Relaxed crystal structures

KCuCo2Se3 (Fmmm), relaxed in r2SCAN:
{"group": "Fmmm", "cell": {"a": 16.134, "b": 14.642, "c": 5.389}, "sites": [["K", "8g", 0.3443, 0, 0], ["Cu", "8f", 0.25, 0.25, 0.25], ["Co", "16l", 0.0825, 0.25, 0.25], ["Se", "8h", 0, 0.3517, 0], ["Se", "16o", 0.3374, 0.3549, 0]]}

Cu2Co3Se4 (P-4m2), relaxed in r2SCAN:
{"group": "P-4m2", "cell": {"a": 3.928, "c": 11.279}, "sites": [["Cu", "1a", 0, 0, 0], ["Cu", "1b", 0.5, 0.5, 0], ["Co", "2e", 0, 0, 0.2588], ["Co", "1c", 0.5, 0.5, 0.5], ["Se", "2g", 0, 0.5, 0.1333], ["Se", "2g", 0, 0.5, 0.6223]]}

CuCo3GaSe5 (C222), relaxed in r2SCAN:
{"group": "C222", "cell": {"a": 5.552, "b": 27.606, "c": 5.577}, "sites": [["Co", "2a", 0, 0, 0], ["Co", "2c", 0.5, 0, 0.5], ["Co", "4g", 0, 0.4013, 0], ["Co", "4h", 0, 0.0994, 0.5], ["Cu", "4g", 0, 0.1987, 0], ["Ga", "4h", 0, 0.3004, 0.5], ["Se", "8l", 0.2483, 0.0495, 0.2494], ["Se", "8l", 0.2497, 0.1489, 0.7532], ["Se", "4k", 0.25, 0.25, 0.2428]]}

CuMnSeI (P4/nmm), relaxed in r2SCAN:
{"group": "P4/nmm", "origin": 1, "cell": {"a": 4.162, "c": 12.233}, "sites": [["Mn", "2a", 0, 0, 0], ["Cu", "2b", 0, 0, 0.5], ["Se", "2c", 0, 0.5, 0.1167], ["I", "2c", 0, 0.5, 0.6348]]}
